Relaxed crystal structures

BaPa2O6 (Fm-3m), relaxed in r2SCAN:
{"group": "Fm-3m", "cell": {"a": 8.696}, "sites": [["Ba", "4a", 0, 0, 0], ["Pa", "8c", 0.25, 0.25, 0.25], ["O", "24d", 0, 0.25, 0.25]]}

BaHfSiO5 (C2/c), relaxed in r2SCAN:
{"group": "C2/c", "cell": {"a": 7.037, "b": 9.379, "c": 7.551, "beta": 114.17}, "sites": [["Ba", "4e", 0, 0.1657, 0.25], ["Hf", "4b", 0.5, 0, 0.5], ["Si", "4e", 0, 0.1884, 0.75], ["O", "4e", 0.5, 0.0673, 0.75], ["O", "8f", 0.1868, 0.0826, 0.8938], ["O", "8f", 0.4156, 0.2092, 0.3808]]}

BaHfSiO5 (P-1), relaxed in r2SCAN:
{"group": "P-1", "cell": {"a": 5.887, "b": 5.698, "c": 7.473, "alpha": 100.25, "beta": 109.18, "gamma": 106.07}, "sites": [["Ba", "2i", 0.8263, 0.153, 0.304], ["Hf", "1h", 0.5, 0.5, 0.5], ["Hf", "1e", 0.5, 0.5, 0], ["Si", "2i", 0.8242, 0.1913, 0.7935], ["O", "2i", 0.3556, 0.4857, 0.7093], ["O", "2i", 0.1251, 0.2457, 0.9292], ["O", "2i", 0.711, 0.9005, 0.6385], ["O", "2i", 0.199, 0.6098, 0.3412], ["O", "2i", 0.3534, 0.7902, 0.0771]]}
